Relaxed surfaces of InGaAg2O4 (P2/m)

Miller indices refer to the conventional cell with roughly a = 5.5 Å, b = 3.1 Å, c = 6.5 Å, beta = 106.2°. A slab's termination, or an adsorbate's site, needn't be the most stable one. Unless it was free, the lattice is the bulk crystal's, which may come from another functional.

A (11-1) slab with CO added as an adsorbate (Ag8CGa4In4O17), relaxed in r2SCAN with the first 16 atoms held:
34
Lattice="6.28 0 0 3.1084 6.5018 0 0 0 23.4932" pbc="T T F"
O 4.833 5.275 5.984
O 7.688 5.19 6.16
Ag 4.713 3.249 6.587
In 3.127 6.295 6.574
Ag 1.538 3.195 6.722
Ga 6.236 6.268 6.769
O 4.608 1.158 6.981
O 1.646 1.158 7.195
O 3.224 6.004 8.704
O 6.16 5.984 8.68
Ga 1.567 0.749 9.198
In 4.733 0.782 9.156
Ag 3.13 3.986 9.221
Ag 6.282 3.981 9.251
O 3.042 1.962 9.714
O 6.392 1.983 9.81
O 1.491 0.251 11.18
O 4.839 0.267 11.276
Ag 4.71 4.757 11.733
In 3.149 1.452 11.836
Ga 6.315 1.484 11.796
Ag 7.859 4.744 11.778
O 1.487 2.726 12.306
O 4.831 2.757 12.305
O 6.229 1.066 13.788
O 3.29 1.067 14
Ga 4.752 2.474 14.212
Ag 3.164 5.532 14.262
In 1.584 2.405 14.448
Ag 6.283 5.483 14.403
O 3.297 3.541 14.838
O 6.153 3.462 15.007
C 1.34 1.062 16.696
O 1.093 0.601 17.691
